Relaxed structures: Ge/GaAs0.25P0.5Sb0.25 on In0.1875Al0.8125P(110)

Each layer is strained to the substrate's lattice, and an alloy is one quasirandom cell.

Bulk Ge, strained in its (110) plane (Ge), relaxed in r2SCAN+rVV10:
{"group": "Imma", "cell": {"a": 3.919, "b": 4.034, "c": 5.542}, "sites": [["Ge", "4e", 0, 0.25, 0.623]]}

Bulk GaAs0.25P0.5Sb0.25, strained in its (110) plane (4 As, 16 Ga, 8 P and 4 Sb atoms), relaxed in r2SCAN+rVV10:
32
Lattice="7.8376 0 0 0 11.084 0 0 0 8.097" pbc="T T T"
Ga 3.876 5.616 1.03
Sb 1.982 9.632 1.047
Ga 7.737 0.017 1.109
P 1.993 4.196 1.078
As 5.856 4.186 1.068
As 5.831 9.635 1.08
Ga 3.996 0.098 1.185
Ga 0.055 5.507 1.172
Ga 2.023 2.818 3.047
Ga 5.867 8.181 3.048
As 0.002 1.419 3.074
P 3.918 1.429 3.082
Ga 5.817 2.784 3.109
P 3.918 6.859 3.06
P 7.837 6.867 3.073
Ga 1.967 8.153 3.151
Ga 7.827 5.441 4.915
Ga 3.873 11.04 4.904
P 1.986 4.193 5.011
P 5.849 4.2 4.993
Ga 3.928 5.556 5.034
P 1.996 9.629 4.972
As 5.851 9.635 5.003
Ga 0.055 10.969 4.969
Ga 2.103 8.324 6.92
Ga 5.876 3.016 7.008
Sb 0.002 1.413 7.055
Sb 3.918 1.408 7.061
Ga 1.963 3.039 7.095
Sb 0 6.869 7.065
P 3.921 6.867 7.05
Ga 5.738 8.349 7.085

A superlattice of the two layers (8 As, 32 Ga, 64 Ge, 16 P and 8 Sb atoms), relaxed in r2SCAN:
128
Lattice="7.8376 0 0 0 11.084 0 0 0 32.3303" pbc="T T T"
Ge 1.977 4.222 0.967
Ge 5.857 4.219 0.964
Ge 3.915 5.668 0.973
Ge 1.989 9.684 0.992
Ge 5.845 9.687 0.999
Ge 0.001 11.051 1.11
Ge 3.913 0.026 1.161
Ge 7.837 5.566 1.157
Ge 7.835 1.465 3.031
Ge 1.967 2.876 3.01
Ge 5.866 2.879 3.007
Ge 3.919 7.011 3.023
Ge 3.918 1.472 3.094
Ge 7.834 7.013 3.095
Ge 1.96 8.406 3.051
Ge 5.874 8.411 3.064
Ge 5.881 4.218 5.047
Ge 3.917 5.618 5.029
Ge 3.916 0.098 5.094
Ge 7.836 0.116 5.064
Ge 1.952 4.218 5.054
Ge 7.835 5.63 5.086
Ge 1.953 9.781 5.057
Ge 5.88 9.781 5.075
Ge 3.916 1.465 7.102
Ge 7.835 1.467 7.086
Ge 1.958 2.873 7.094
Ge 5.875 2.872 7.079
Ge 3.917 6.993 7.053
Ge 7.835 6.997 7.095
Ge 1.957 8.405 7.065
Ge 5.876 8.407 7.088
Ge 3.915 0.095 9.108
Ge 7.836 0.092 9.092
Ge 1.959 4.233 9.124
Ge 5.874 4.233 9.101
Ge 3.917 5.645 9.09
Ge 7.835 5.64 9.111
Ge 1.959 9.771 9.076
Ge 5.874 9.769 9.112
Ge 0 1.449 11.112
Ge 3.914 1.449 11.128
Ge 5.876 2.851 11.112
Ge 0.001 7.011 11.118
Ge 3.914 7.008 11.112
Ge 1.958 8.421 11.092
Ge 5.876 8.417 11.141
Ge 1.958 2.862 11.152
Ge 0.001 0.115 13.146
Ge 5.878 4.24 13.109
Ge 3.924 5.636 13.124
Ge 7.829 5.64 13.122
Ge 1.957 9.781 13.107
Ge 3.916 0.109 13.16
Ge 1.956 4.236 13.18
Ge 5.878 9.78 13.17
Ge 1.961 8.278 15.009
Ge 5.877 2.864 15.114
Ge 5.875 8.338 15.146
Ge 3.937 1.446 15.194
Ge 7.819 1.446 15.184
Ge 1.961 2.847 15.21
Ge 3.925 6.902 15.194
Ge 7.83 6.904 15.186
Ga 7.739 0.058 17.147
Ga 4.01 0.09 17.183
P 1.967 4.095 17.228
As 5.877 4.107 17.23
Ga 0.058 5.495 17.172
Ga 3.869 5.502 17.2
Sb 1.964 9.637 17.204
As 5.868 9.622 17.229
As 0.003 1.328 19.208
P 3.919 1.334 19.167
Ga 2.013 2.722 19.191
P 0.006 6.773 19.152
P 3.918 6.77 19.206
Ga 5.875 8.091 19.158
Ga 5.827 2.688 19.253
Ga 1.966 8.074 19.265
Ga 7.833 5.365 21.014
Ga 3.877 10.957 20.999
P 1.991 4.117 21.131
P 5.85 4.126 21.117
P 2.003 9.541 21.095
As 5.85 9.545 21.112
Ga 0.057 10.869 21.085
Ga 3.929 5.484 21.18
Ga 5.883 2.927 23.121
Ga 2.105 8.246 23.05
Sb 0.005 1.32 23.169
Sb 3.923 1.319 23.162
Ga 1.966 2.946 23.196
Sb 0.004 6.789 23.171
P 3.921 6.791 23.187
Ga 5.741 8.264 23.195
Ga 3.878 5.528 25.245
P 1.995 4.11 25.262
As 5.859 4.103 25.271
Sb 1.983 9.552 25.279
As 5.836 9.552 25.28
Ga 7.739 11.02 25.33
Ga 4 0.014 25.391
Ga 0.059 5.422 25.375
Ga 2.025 2.736 27.218
Ga 5.869 8.089 27.236
As 0.003 1.343 27.293
P 3.922 1.351 27.287
Ga 5.821 2.713 27.312
P 0 6.777 27.282
P 3.921 6.772 27.27
Ga 1.968 8.064 27.38
Ga 7.83 5.36 29.137
Ga 3.874 10.94 29.096
P 1.988 4.114 29.159
P 5.849 4.111 29.21
Ga 3.925 5.479 29.247
P 1.999 9.534 29.211
As 5.85 9.542 29.176
Ga 0.055 10.858 29.165
Sb 0.012 1.328 31.236
Sb 3.906 1.333 31.24
Ga 5.88 2.942 31.238
Ga 1.957 2.976 31.22
Sb 0.007 6.876 31.25
P 3.907 6.865 31.235
Ga 5.731 8.335 31.304
Ga 2.101 8.372 31.273
